Relaxed surfaces of TaMn2Fe6 (I41/amd)

Miller indices refer to the conventional cell with roughly a = 4.8 Å, c = 20.3 Å. A slab's termination, or an adsorbate's site, needn't be the most stable one. Unless it was free, the lattice is the bulk crystal's, which may come from another functional.

A (101) slab (36 Fe, 12 Mn and 6 Ta atoms, net moment 125.4 μB), relaxed in r2SCAN with the first 21 atoms held:
54
Lattice="4.7733 0 0 -2.3866 10.4061 0 0 0 28.6503" pbc="T T F"
Mn 1.193 7.967 11.908
Fe 1.193 3.561 12.096
Mn -1.193 9.561 12.284
Fe -0.009 1.646 12.871
Fe 2.396 1.646 12.871
Fe -1.193 6.851 12.862
Mn 3.58 4.084 13.445
Fe 1.193 10.134 13.636
Ta 1.193 5.752 13.838
Fe 1.193 3.014 14.419
Fe 0 8.217 14.419
Fe 2.387 8.217 14.419
Ta 1.193 0.275 15
Fe -1.193 6.299 15.202
Mn 3.58 1.943 15.393
Fe -0.009 4.382 15.967
Fe 2.396 4.382 15.967
Fe 1.193 9.583 15.976
Mn 1.193 6.872 16.554
Fe 1.193 2.466 16.742
Mn -1.193 8.466 16.93
Fe 1.193 4.938 7.523
Mn 1.193 0.324 7.747
Fe 0.007 2.802 8.137
Fe 2.38 2.802 8.137
Fe -1.193 7.751 8.187
Mn 3.58 5.153 8.899
Fe 3.58 0.91 8.965
Ta 1.193 6.825 9.348
Fe 1.193 4.109 9.743
Fe -0.003 9.297 9.676
Fe 2.39 9.297 9.676
Ta 1.193 1.391 10.361
Fe -1.193 7.402 10.542
Mn 3.58 3.041 10.752
Fe 3.58 0.265 11.288
Fe -0.006 5.473 11.345
Fe 2.392 5.473 11.345
Fe -0.007 0.557 17.503
Fe 2.393 0.557 17.503
Fe -1.193 5.76 17.545
Mn 3.58 2.989 18.093
Fe 1.193 9.033 18.294
Ta 1.193 4.628 18.459
Fe 1.193 1.893 19.114
Fe 0.002 7.139 19.14
Fe 2.385 7.139 19.14
Ta -1.193 9.635 19.501
Mn 3.58 0.853 19.912
Fe 3.58 5.134 19.878
Fe 1.193 8.648 20.631
Fe 0.009 3.249 20.65
Fe 2.378 3.249 20.65
Mn 1.193 5.684 21.049

A (001) slab (24 Fe, 8 Mn and 4 Ta atoms, net moment 81.9 μB), relaxed in r2SCAN with the first 18 atoms held:
36
Lattice="4.7733 0 0 0 4.7733 0 0 0 34.2897" pbc="T T F"
Mn 2.387 1.193 12.514
Fe 1.193 3.58 13.333
Fe 3.58 3.58 13.333
Mn 0 1.193 14.152
Fe 2.387 0.009 15.02
Fe 2.387 2.378 15.02
Ta 0 3.58 15.865
Fe 1.202 1.193 16.711
Fe 3.571 1.193 16.711
Mn 2.387 3.58 17.579
Fe 0 0 18.398
Fe 0 2.387 18.398
Mn 2.387 1.193 19.216
Fe 1.202 3.58 20.084
Fe 3.571 3.58 20.084
Ta 0 1.193 20.93
Fe 2.387 2.396 21.775
Fe 2.387 4.764 21.775
Mn 0 1.193 7.605
Fe 2.387 2.411 8.229
Fe 2.387 4.749 8.229
Mn 0 3.58 9.153
Fe 1.192 1.193 9.934
Fe 3.581 1.193 9.934
Ta 2.387 3.58 10.813
Fe 0 0.01 11.649
Fe 0 2.377 11.649
Mn 0 3.58 22.65
Fe 1.189 1.193 23.467
Fe 3.584 1.193 23.467
Mn 2.387 3.58 24.256
Fe 0 2.402 25.195
Fe 0 4.758 25.195
Ta 2.387 1.193 25.881
Fe 1.245 3.58 26.851
Fe 3.528 3.58 26.851

A (116) slab (60 Fe, 20 Mn and 10 Ta atoms, net moment 212 μB), relaxed in r2SCAN with the first 36 atoms held:
90
Lattice="6.7504 0 0 0 14.322 0 0 0 25.6627" pbc="T T F"
Fe 6.744 0.006 11.028
Ta 2.531 1.196 11.034
Fe 6.744 2.386 11.039
Fe 0 4.777 11.034
Mn 2.531 5.953 11.016
Fe 0.006 7.167 11.028
Ta 4.219 8.357 11.034
Fe 0.006 9.547 11.039
Fe 0 11.938 11.034
Mn 4.219 13.114 11.016
Mn 4.219 3.601 11.052
Mn 2.531 10.762 11.052
Fe 5.069 1.202 12.224
Fe 1.688 3.584 12.227
Fe 5.056 5.965 12.231
Fe 1.681 8.363 12.224
Fe 5.063 10.745 12.227
Fe 1.694 13.126 12.231
Fe 3.369 0 13.426
Mn 0.844 1.215 13.439
Fe 3.375 2.391 13.421
Mn 5.907 3.566 13.403
Fe 3.382 4.781 13.415
Ta 0.844 5.971 13.421
Fe 3.382 7.161 13.426
Mn 5.907 8.376 13.439
Fe 3.375 9.552 13.421
Mn 0.844 10.727 13.403
Fe 3.369 11.942 13.415
Ta 5.907 13.132 13.421
Fe 5.063 1.198 14.614
Fe 1.681 3.579 14.618
Fe 5.056 5.977 14.611
Fe 1.688 8.359 14.614
Fe 5.069 10.74 14.618
Fe 1.694 13.138 14.611
Fe 5.279 1.23 7.452
Fe 1.433 3.586 7.456
Fe 5.305 5.93 7.455
Fe 1.472 8.391 7.452
Fe 5.318 10.747 7.456
Fe 1.445 13.091 7.455
Fe 3.359 2.392 8.527
Fe 3.366 4.778 8.533
Fe 3.383 7.158 8.524
Fe 3.392 9.553 8.527
Fe 3.384 11.939 8.533
Fe 3.368 14.319 8.524
Mn 0.844 1.165 8.715
Mn 0.869 5.999 8.739
Mn 5.906 8.326 8.715
Mn 5.881 13.16 8.739
Ta 5.891 3.58 8.783
Ta 0.859 10.741 8.783
Fe 5.042 1.181 9.791
Fe 1.716 3.59 9.788
Fe 5.047 5.979 9.79
Fe 1.708 8.342 9.791
Fe 5.034 10.751 9.788
Fe 1.703 13.14 9.79
Fe 0 0.001 15.804
Mn 2.548 1.178 15.772
Fe 0.007 2.396 15.793
Ta 4.206 3.582 15.803
Fe 0.003 4.775 15.824
Mn 2.551 5.994 15.832
Fe 0 7.162 15.804
Mn 4.202 8.339 15.772
Fe 6.744 9.557 15.793
Ta 2.544 10.743 15.803
Fe 6.748 11.936 15.824
Mn 4.199 13.155 15.832
Fe 1.709 3.567 17.049
Fe 5.041 10.728 17.049
Fe 5.067 1.192 17.078
Fe 5.038 5.991 17.052
Fe 1.683 8.353 17.078
Fe 1.713 13.152 17.052
Ta 0.868 1.192 17.955
Mn 0.865 5.971 18.037
Ta 5.882 8.353 17.955
Mn 5.886 13.132 18.037
Mn 5.908 3.591 18.071
Mn 0.843 10.752 18.071
Fe 3.379 4.772 18.243
Fe 3.371 11.933 18.243
Fe 3.383 0.011 18.256
Fe 3.37 2.381 18.263
Fe 3.368 7.172 18.256
Fe 3.38 9.542 18.263

A (100) slab (60 Fe, 20 Mn and 10 Ta atoms, net moment 211.4 μB), relaxed in r2SCAN with the first 36 atoms held:
90
Lattice="4.7733 0 0 0 20.2575 0 0 0 25.6488" pbc="T T F"
Fe 3.58 1.687 11.039
Fe 1.193 5.064 11.03
Fe 3.58 8.442 11.021
Fe 1.193 11.815 11.021
Fe 3.58 15.193 11.03
Fe 1.193 18.571 11.039
Mn 1.193 0.819 12.223
Fe 2.396 3.378 12.223
Fe 4.764 3.378 12.223
Mn 3.58 5.883 12.223
Ta 1.193 7.597 12.223
Fe 0 10.129 12.223
Fe 2.387 10.129 12.223
Ta 3.58 12.661 12.223
Mn 1.193 14.374 12.223
Fe 0.009 16.88 12.223
Fe 2.378 16.88 12.223
Mn 3.58 19.439 12.223
Fe 3.58 1.687 13.408
Fe 1.193 5.064 13.417
Fe 3.58 8.442 13.426
Fe 1.193 11.815 13.426
Fe 3.58 15.193 13.417
Fe 1.193 18.571 13.408
Fe 0 0 14.61
Fe 2.387 0 14.61
Ta 1.193 2.532 14.61
Mn 3.58 4.245 14.61
Fe 2.396 6.751 14.61
Fe 4.764 6.751 14.61
Mn 1.193 9.31 14.61
Mn 3.58 10.948 14.61
Fe 0.009 13.506 14.61
Fe 2.378 13.506 14.61
Mn 1.193 16.012 14.61
Ta 3.58 17.725 14.61
Fe 0.006 3.374 7.408
Fe 2.381 3.374 7.408
Fe 0 10.129 7.382
Fe 2.387 10.129 7.382
Fe 2.393 16.884 7.408
Fe 4.767 16.884 7.408
Mn 1.193 0.862 7.594
Mn 3.58 5.877 7.61
Mn 1.193 14.38 7.61
Mn 3.58 19.395 7.594
Ta 1.193 7.61 7.696
Ta 3.58 12.648 7.696
Fe 3.58 1.722 8.602
Fe 1.193 5.059 8.588
Fe 3.58 8.449 8.568
Fe 1.193 11.808 8.568
Fe 3.58 15.199 8.588
Fe 1.193 18.536 8.602
Fe 0 0 9.822
Fe 2.387 0 9.822
Mn 3.58 4.227 9.841
Fe 2.397 6.75 9.843
Fe 4.762 6.75 9.843
Mn 1.193 9.33 9.825
Mn 3.58 10.928 9.825
Fe 0.011 13.507 9.843
Fe 2.376 13.507 9.843
Mn 1.193 16.03 9.841
Ta 1.193 2.553 9.857
Ta 3.58 17.705 9.857
Fe 1.193 5.037 15.844
Fe 3.58 8.471 15.842
Fe 1.193 11.787 15.842
Fe 3.58 15.221 15.844
Fe 3.58 1.696 15.868
Fe 1.193 18.562 15.868
Mn 1.193 0.847 16.919
Mn 3.58 5.848 16.905
Ta 1.193 7.599 16.859
Ta 3.58 12.658 16.859
Mn 1.193 14.41 16.905
Mn 3.58 19.41 16.919
Fe 2.391 3.378 17.11
Fe 4.768 3.378 17.11
Fe 0 10.129 17.121
Fe 2.387 10.129 17.121
Fe 0.005 16.879 17.11
Fe 2.382 16.879 17.11
Fe 3.58 1.45 18.192
Fe 1.193 5.3 18.191
Fe 3.58 8.18 18.173
Fe 1.193 12.077 18.173
Fe 3.58 14.957 18.191
Fe 1.193 18.808 18.192

A (112) slab (48 Fe, 16 Mn and 8 Ta atoms, net moment 169.3 μB), relaxed in r2SCAN:
72
Lattice="6.7504 0 0 0 10.6763 0 0 0 27.7084" pbc="T T F"
Fe 6.708 4.32 7.465
Fe 1.61 5.849 7.942
Fe 1.986 0.422 8.021
Mn 2.45 3.196 8.101
Mn 0.82 8.527 8.15
Fe 0.012 2.108 8.411
Fe 3.416 7.507 8.414
Fe 5.077 3.694 9.008
Fe 5.014 9.113 9.001
Ta 5.889 6.384 9.125
Ta 4.252 1.115 9.231
Fe 3.37 5.349 9.496
Fe 0.044 10.656 9.511
Fe 1.67 1.584 10.076
Mn 0.824 4.247 10.102
Fe 1.708 6.948 10.056
Mn 2.545 9.576 10.149
Fe 3.363 3.219 10.64
Fe 6.722 8.536 10.639
Mn 5.907 2.166 11.199
Fe 5.061 4.801 11.169
Mn 4.208 7.505 11.174
Fe 5.057 10.149 11.178
Fe 6.743 6.405 11.715
Fe 3.372 1.081 11.755
Fe 1.675 2.675 12.245
Ta 2.526 5.34 12.245
Fe 1.68 8.007 12.239
Ta 0.839 0.003 12.26
Fe 6.738 4.275 12.78
Fe 3.38 9.61 12.781
Fe 5.056 0.543 13.322
Mn 4.212 3.186 13.319
Fe 5.06 5.878 13.312
Mn 5.897 8.517 13.302
Fe 3.37 7.474 13.845
Fe 6.745 2.139 13.863
Mn 2.521 1.095 14.406
Fe 1.685 3.735 14.396
Mn 0.837 6.426 14.389
Fe 1.68 9.069 14.386
Fe 0.005 0.002 14.927
Fe 3.362 5.337 14.928
Ta 4.215 9.61 15.449
Fe 5.055 1.605 15.47
Ta 5.901 4.272 15.463
Fe 5.05 6.938 15.463
Fe 3.367 3.207 15.994
Fe 6.747 8.531 15.954
Mn 0.833 2.107 16.534
Fe 1.685 4.811 16.539
Mn 2.532 7.447 16.51
Fe 1.682 10.14 16.53
Fe 3.346 1.076 17.07
Fe 6.738 6.393 17.069
Mn 5.92 0.037 17.56
Mn 4.199 5.365 17.607
Fe 5.045 8.028 17.632
Fe 5.083 2.665 17.652
Fe 6.745 4.263 18.212
Fe 3.419 9.633 18.198
Ta 0.877 8.497 18.477
Ta 2.513 3.228 18.583
Fe 1.639 0.499 18.707
Fe 1.702 5.918 18.701
Fe 0.041 2.105 19.295
Fe 3.387 7.505 19.298
Mn 4.195 1.085 19.559
Mn 5.825 6.416 19.607
Fe 5.362 9.19 19.687
Fe 4.985 3.763 19.767
Fe 3.333 5.292 20.244

A (103) slab (36 Fe, 12 Mn and 6 Ta atoms, net moment 127.2 μB), relaxed in r2SCAN with the first 18 atoms held:
54
Lattice="4.7733 0 0 -2.3866 12.4038 0 0 0 25.1544" pbc="T T F"
Mn 1.193 10.32 11.348
Mn 1.193 2.092 11.377
Ta -1.193 6.206 11.362
Fe 3.58 0.699 11.843
Fe -1.193 8.962 11.85
Fe 1.193 4.821 11.856
Mn 3.58 3.429 12.322
Ta -1.193 11.719 12.337
Mn 1.193 7.605 12.351
Fe 0 1.383 13.798
Fe 2.387 1.383 13.798
Fe 1.193 3.454 13.79
Fe 0.009 5.519 13.799
Fe 2.378 5.519 13.799
Fe -1.193 7.585 13.798
Fe 0.009 9.651 13.798
Fe 2.378 9.651 13.798
Fe 1.193 11.715 13.807
Mn 3.58 0.675 7.612
Mn 1.193 4.786 7.621
Ta -1.193 9.003 7.709
Fe 3.58 3.391 7.817
Fe 1.193 7.682 7.847
Fe -1.193 11.72 7.833
Ta 1.193 2.045 8.54
Mn -1.193 6.238 8.502
Mn 1.193 10.334 8.562
Fe 1.193 6.214 9.839
Fe 3.58 2.071 9.892
Fe -0.006 4.137 9.856
Fe 2.392 4.137 9.856
Fe 0.02 8.277 9.909
Fe 2.366 8.277 9.909
Fe -1.193 10.352 9.906
Fe 0.006 12.391 9.878
Fe 2.38 12.391 9.878
Ta 3.58 3.446 15.239
Mn 1.193 7.561 15.241
Mn -1.193 11.74 15.271
Fe 1.193 2.063 15.775
Fe -1.193 6.202 15.773
Fe 1.193 10.347 15.773
Mn 3.58 0.669 16.222
Mn 1.193 4.85 16.243
Ta -1.193 8.963 16.232
Fe 1.193 0.673 17.669
Fe -0.012 2.773 17.682
Fe 2.399 2.773 17.682
Fe 3.58 4.819 17.705
Fe 0.018 6.905 17.684
Fe 2.369 6.905 17.684
Fe 1.193 8.945 17.698
Fe -0.014 11.038 17.694
Fe 2.4 11.038 17.694

A (107) slab (60 Fe, 20 Mn and 10 Ta atoms, net moment 212.5 μB), relaxed in r2SCAN with the first 34 atoms held:
90
Lattice="4.7733 0 0 -2.3866 19.537 0 0 0 26.9639" pbc="T T F"
Mn 1.193 12.383 11.244
Fe 0.009 7.002 11.576
Fe 2.378 7.002 11.576
Fe 1.193 16.763 11.58
Mn 3.58 1.594 11.862
Fe 1.193 3.057 11.99
Ta 3.58 4.523 12.09
Fe 3.58 8.897 12.399
Fe 0 18.666 12.399
Fe 2.387 18.666 12.399
Ta -1.193 13.271 12.709
Fe 1.193 14.738 12.808
Mn -1.193 16.2 12.936
Fe 1.193 1.031 13.218
Fe 0.009 10.792 13.223
Fe 2.378 10.792 13.223
Mn 1.193 5.411 13.555
Fe 3.58 6.856 13.637
Mn 1.193 8.301 13.718
Fe 0.009 2.921 14.05
Fe 2.378 2.921 14.05
Fe 1.193 12.681 14.055
Mn 1.193 17.049 14.337
Fe -1.193 18.512 14.465
Ta 3.58 0.441 14.565
Fe 3.58 4.815 14.874
Fe 0 14.584 14.874
Fe 2.387 14.584 14.874
Ta 3.58 9.189 15.183
Fe 1.193 10.656 15.283
Mn -1.193 12.119 15.411
Fe 0.009 6.71 15.698
Fe 2.378 6.71 15.698
Fe -1.193 16.486 15.693
Fe 0.012 7.04 7.48
Fe 2.374 7.04 7.48
Fe -1.193 17.016 7.488
Fe 3.58 3.516 7.734
Ta 1.193 1.946 7.968
Mn 1.193 4.752 8.14
Fe 1.193 9.119 8.153
Fe -0.037 18.947 8.229
Fe 2.424 18.947 8.229
Fe -1.193 15.017 8.637
Mn 1.193 13.562 8.738
Mn 1.193 16.513 8.813
Fe 3.58 1.335 9.033
Fe 0.041 11.053 9.066
Fe 2.346 11.053 9.066
Mn 3.58 5.662 9.45
Fe 1.193 7.124 9.491
Ta 3.58 8.563 9.59
Fe -0.01 3.213 9.912
Fe 2.396 3.213 9.912
Fe -1.193 12.948 9.938
Ta -1.193 17.368 10.236
Fe 1.193 18.847 10.297
Mn 1.193 0.753 10.466
Fe 0.002 14.88 10.719
Fe 2.384 14.88 10.719
Fe 1.193 5.105 10.782
Mn 1.193 9.476 11.058
Fe -1.193 10.906 11.12
Mn 1.193 1.357 16.034
Fe 3.58 2.786 16.155
Mn 1.193 4.237 16.192
Fe 1.193 8.6 16.57
Fe -0.004 18.374 16.563
Fe 2.391 18.374 16.563
Mn 1.193 12.971 16.791
Fe -1.193 14.429 16.97
Ta 1.193 15.883 16.993
Fe 3.58 0.747 17.4
Fe -0.011 10.531 17.374
Fe 2.398 10.531 17.374
Ta 3.58 5.113 17.587
Fe 1.193 6.56 17.804
Mn 3.58 8.056 17.794
Fe 0.037 2.676 18.219
Fe 2.35 2.676 18.219
Fe -1.193 12.455 18.256
Mn -1.193 16.755 18.336
Mn 1.193 0.168 18.53
Fe 1.193 18.118 18.633
Fe 1.193 4.644 19.033
Fe 0.028 14.377 19.038
Fe 2.358 14.377 19.038
Mn 1.193 9.045 19.178
Ta 1.193 11.869 19.301
Fe -1.193 10.413 19.557

A (105) slab (48 Fe, 16 Mn and 8 Ta atoms, net moment 170.3 μB), relaxed in r2SCAN with the first 26 atoms held:
72
Lattice="4.7733 0 0 -2.3866 15.6522 0 0 0 26.8954" pbc="T T F"
Fe -1.193 15.117 11.195
Mn -1.193 10.759 11.607
Fe 0.009 1.462 11.718
Fe 2.378 1.462 11.718
Fe 1.193 9.295 11.712
Ta -1.193 7.831 11.845
Fe 3.58 3.463 12.231
Ta 1.193 14.747 12.617
Fe 0.009 5.464 12.745
Fe 2.378 5.464 12.745
Fe -1.193 13.284 12.751
Mn 1.193 11.819 12.855
Fe 1.193 7.462 13.268
Mn 1.193 3.083 13.628
Fe 3.58 1.644 13.776
Fe 0 9.47 13.776
Fe 2.387 9.47 13.776
Mn 1.193 0.204 13.923
Fe -1.193 11.478 14.283
Mn 3.58 7.12 14.696
Fe 1.193 5.656 14.801
Fe -0.009 13.475 14.806
Fe 2.396 13.475 14.806
Ta 3.58 4.192 14.934
Fe 1.193 15.476 15.32
Ta 1.193 11.108 15.706
Fe -1.193 9.015 7.557
Mn 1.193 10.402 7.645
Fe 0.012 0.875 7.656
Fe 2.375 0.875 7.656
Mn 1.193 7.483 7.898
Fe 1.193 3.02 7.994
Fe 1.193 13.01 8.47
Fe 0.039 5.065 8.599
Fe 2.347 5.065 8.599
Mn -1.193 14.353 8.637
Ta -1.193 11.467 8.868
Fe 3.58 7.083 9.121
Ta 3.58 2.695 9.511
Fe 1.193 1.259 9.63
Fe 0.004 9.101 9.637
Fe 2.382 9.101 9.637
Mn 1.193 15.455 9.814
Fe 1.193 11.127 10.172
Mn 1.193 6.694 10.541
Fe 3.58 5.255 10.647
Fe 0.004 13.12 10.653
Fe 2.382 13.12 10.653
Mn 1.193 3.821 10.816
Fe 0.012 1.822 15.844
Fe 2.375 1.822 15.844
Mn 1.193 8.174 15.922
Fe -1.193 9.658 15.873
Fe 1.193 3.823 16.392
Mn -1.193 15.103 16.703
Fe -0.009 5.843 16.88
Fe 2.395 5.843 16.88
Fe 1.193 13.657 16.907
Mn -1.193 12.238 17.01
Fe -1.193 7.857 17.417
Mn 3.58 3.486 17.694
Ta 3.58 0.562 17.948
Fe 1.193 2.007 17.943
Fe 0.038 9.851 17.924
Fe 2.349 9.851 17.924
Fe 1.193 11.873 18.507
Ta 1.193 7.456 18.589
Mn 1.193 4.665 18.909
Fe -0.017 13.942 18.935
Fe 2.403 13.942 18.935
Fe 3.58 6.074 19.05
Fe 1.193 0.311 19.457

A (114) slab (48 Fe, 16 Mn and 8 Ta atoms, net moment 170.6 μB), relaxed in r2SCAN with the first 27 atoms held:
72
Lattice="6.7504 0 0 3.3752 12.1721 0 0 0 25.8864" pbc="T T F"
Ta 2.531 6.789 10.961
Fe 6.744 5.621 11.189
Fe 5.056 11.7 11.199
Mn 4.219 4.428 11.415
Fe 6.75 3.278 11.663
Fe 8.438 9.364 11.663
Mn 2.531 2.129 11.911
Fe 6.757 0.935 12.137
Fe 5.069 7.028 12.127
Ta 7.594 11.939 12.365
Fe 1.694 4.678 12.604
Fe 3.382 10.771 12.593
Mn 5.907 9.578 12.819
Fe 5.063 2.342 13.067
Fe 3.375 8.428 13.067
Mn 7.594 7.279 13.315
Fe 1.681 0.006 13.531
Fe 3.369 6.085 13.541
Ta 5.907 4.917 13.769
Fe 3.369 3.749 13.997
Fe 8.432 9.828 14.008
Mn 0.844 2.556 14.223
Fe 3.375 1.406 14.472
Fe 5.063 7.492 14.472
Mn 5.907 0.257 14.72
Fe 1.694 5.157 14.935
Fe 6.757 11.236 14.946
Fe 0.078 0.084 7.491
Fe 5.25 6.084 7.464
Fe 3.403 9.865 7.838
Mn 7.675 11.041 7.827
Fe 1.436 3.705 7.926
Fe 5.143 1.448 8.341
Fe 3.392 7.492 8.259
Ta 5.923 8.629 8.353
Mn 7.565 6.26 8.718
Fe 3.333 5.14 8.76
Fe 5.068 11.218 8.818
Mn 5.864 4.032 9.189
Fe 3.332 2.819 9.275
Fe 8.47 8.885 9.25
Ta 0.839 1.626 9.62
Fe 3.394 0.485 9.74
Fe 5.034 6.533 9.759
Mn 9.306 11.446 10.007
Fe 1.673 4.208 10.216
Fe 6.775 10.311 10.237
Mn 4.214 9.146 10.496
Fe 5.049 1.895 10.683
Fe 6.747 7.954 10.735
Ta 4.212 10.058 15.176
Fe 5.069 2.819 15.449
Fe 6.76 8.903 15.406
Mn 2.563 7.693 15.611
Fe 1.664 0.471 15.928
Fe 6.774 6.549 15.87
Mn 4.217 5.434 16.114
Ta 2.497 3.026 16.433
Fe 6.717 4.215 16.428
Fe 8.485 10.298 16.386
Mn 4.245 0.718 16.933
Fe 6.708 1.882 16.907
Fe 5.076 7.963 16.908
Fe 1.779 5.58 17.321
Mn 5.923 10.564 17.419
Fe 3.393 11.705 17.389
Fe 4.767 3.337 17.749
Ta 7.666 8.128 17.731
Fe 3.373 9.324 17.865
Fe 1.882 1.059 18.177
Mn 5.97 5.881 18.269
Fe 3.382 6.981 18.273

A (102) slab (60 Fe, 20 Mn and 10 Ta atoms, net moment 213 μB), relaxed in r2SCAN with the first 34 atoms held:
90
Lattice="4.7733 0 0 0 22.3942 0 0 0 25.6946" pbc="T T F"
Mn 1.193 12.449 11.037
Fe 1.193 15.277 11.041
Mn 1.193 18.048 11.037
Fe 3.58 4.072 11.057
Fe 2.396 2.037 11.407
Fe 4.764 2.037 11.407
Fe 1.193 0.003 11.768
Ta 3.58 8.401 11.768
Fe 3.58 11.2 11.768
Ta 3.58 13.999 11.768
Fe 2.396 20.363 12.128
Fe 4.764 20.363 12.128
Mn 1.193 4.352 12.498
Fe 1.193 7.123 12.495
Mn 1.193 9.95 12.498
Fe 3.58 18.328 12.479
Fe 0 16.29 12.847
Fe 2.387 16.29 12.847
Mn 3.58 0.235 13.196
Fe 3.58 3.062 13.2
Mn 3.58 5.833 13.196
Fe 1.193 14.252 13.216
Fe 0.009 12.217 13.566
Fe 2.378 12.217 13.566
Ta 1.193 1.785 13.927
Fe 3.58 10.182 13.927
Ta 1.193 18.58 13.927
Fe 1.193 21.38 13.927
Fe 0.009 8.148 14.287
Fe 2.378 8.148 14.287
Fe 1.193 6.113 14.638
Mn 3.58 14.532 14.657
Fe 3.58 17.303 14.654
Mn 3.58 20.13 14.657
Fe 1.193 2.307 7.594
Fe 2.413 0.11 7.795
Fe 4.747 0.11 7.795
Ta 3.58 16.037 7.789
Fe 1.193 9.117 8.11
Fe 3.58 20.425 8.109
Mn 1.193 6.322 8.325
Mn 1.193 12.006 8.336
Fe 2.388 18.309 8.519
Fe 4.771 18.309 8.519
Fe 3.58 5.001 8.774
Fe 1.193 16.335 8.91
Mn 3.58 2.245 8.965
Mn 3.58 7.827 8.961
Fe 2.392 14.262 9.221
Fe 4.768 14.262 9.221
Fe 1.193 1.039 9.576
Fe 3.58 12.239 9.594
Ta 1.193 20.627 9.589
Ta 1.193 3.823 9.721
Fe 0.008 10.18 9.909
Fe 2.379 10.18 9.909
Fe 1.193 8.139 10.266
Fe 3.58 19.356 10.292
Mn 3.58 22.17 10.337
Mn 3.58 16.578 10.366
Fe 2.394 6.094 10.669
Fe 4.766 6.094 10.669
Fe 0.004 4.098 15.018
Fe 2.383 4.098 15.018
Mn 1.193 10.4 15.345
Mn 1.193 16.009 15.337
Fe 3.58 2.048 15.426
Fe 1.193 13.211 15.405
Fe 2.392 0.01 15.784
Fe 4.768 0.01 15.784
Ta 3.58 6.371 15.979
Fe 3.58 9.115 16.127
Ta 3.58 11.931 16.098
Fe 1.193 20.339 16.097
Fe 2.393 18.313 16.483
Fe 4.766 18.313 16.483
Mn 1.193 2.358 16.726
Mn 1.193 7.917 16.692
Fe 3.58 16.243 16.814
Fe 1.193 5.159 16.913
Fe 0.004 14.266 17.168
Fe 2.382 14.266 17.168
Mn 3.58 3.856 17.364
Mn 3.58 20.549 17.375
Fe 3.58 1.083 17.586
Fe 1.193 12.169 17.612
Fe 0.044 10.1 17.816
Fe 2.342 10.1 17.816
Ta 1.193 16.507 17.958
Fe 1.193 19.247 18.273

A (211) slab (60 Fe, 20 Mn and 10 Ta atoms, net moment 214.9 μB), relaxed in r2SCAN with the first 35 atoms held:
90
Lattice="10.6733 0 0 3.202 10.1848 0 0 0 25.2492" pbc="T T F"
Fe 6.404 0.224 10.634
Fe 2.668 5.316 10.634
Fe 8.005 5.316 10.634
Mn 5.337 4.502 10.72
Fe 4.277 7.049 10.984
Fe 9.614 3.694 11.338
Fe 5.866 8.786 11.334
Fe 11.211 8.788 11.35
Mn 3.202 9.65 11.251
Ta 8.539 7.946 11.43
Fe 4.269 0.336 11.696
Fe 11.203 2.068 12.042
Ta 3.202 2.91 11.961
Mn 8.539 1.206 12.141
Fe 5.874 2.07 12.058
Fe 12.8 7.162 12.054
Fe 7.463 3.807 12.407
Mn 6.404 6.354 12.671
Fe 2.135 0.447 12.757
Mn 11.741 4.725 12.843
Fe 3.736 5.54 12.757
Fe 9.072 5.54 12.757
Fe 10.681 7.273 13.107
Mn 9.606 9.874 13.374
Fe 5.345 3.918 13.461
Fe 6.942 9.012 13.473
Fe 12.27 9.01 13.457
Ta 4.269 8.17 13.553
Fe 10.673 0.559 13.819
Ta 9.606 3.133 14.084
Fe 1.605 2.293 14.181
Fe 6.934 2.292 14.165
Fe 8.531 7.385 14.177
Mn 4.269 1.43 14.264
Fe 3.194 4.031 14.53
Fe 5.308 10.116 7.437
Fe 3.67 1.574 7.769
Fe 8.974 1.866 7.813
Fe 10.752 6.735 7.804
Mn 6.364 0.718 8.049
Ta 1.049 2.418 7.96
Fe 5.399 3.339 8.119
Fe 10.647 0.006 8.429
Fe 6.975 5.027 8.523
Fe 1.609 5.117 8.455
Mn 4.307 5.909 8.548
Mn 9.676 4.343 8.707
Fe 8.571 6.844 8.799
Fe 3.221 3.47 9.165
Fe 10.129 8.53 9.212
Fe 4.749 8.585 9.179
Mn 7.403 9.443 9.173
Ta 12.771 7.706 9.399
Fe 8.52 0.115 9.498
Fe 4.782 1.843 9.874
Fe 10.125 1.835 9.907
Ta 7.47 2.689 9.88
Fe 6.405 6.929 9.908
Mn 2.12 0.97 10.042
Fe 11.745 3.591 10.284
Mn 10.677 6.141 10.566
Mn 2.129 6.6 14.809
Fe 8.528 0.682 14.875
Fe 4.791 5.764 14.907
Fe 10.132 5.756 14.914
Mn 7.462 4.927 14.954
Fe 6.403 7.469 15.212
Mn 5.378 10.099 15.452
Fe 11.743 4.165 15.608
Ta 10.681 8.401 15.643
Fe 8.023 9.243 15.605
Fe 13.39 9.273 15.658
Fe 6.396 0.795 16.036
Ta 5.348 3.354 16.132
Mn 10.688 1.694 16.26
Fe 8.019 2.554 16.312
Fe 2.689 2.493 16.36
Fe 4.264 7.633 16.37
Fe 9.592 4.243 16.734
Mn 8.482 6.721 16.799
Mn 3.169 5.187 16.973
Fe 11.196 6.095 17.018
Fe 4.239 0.838 17.12
Fe 5.864 5.928 17.059
Mn 8.58 0.179 17.449
Fe 12.839 7.814 17.459
Ta 6.475 8.509 17.509
Fe 4.009 9.683 17.637
Fe 7.394 4.332 17.723
Fe 9.161 9.192 17.703
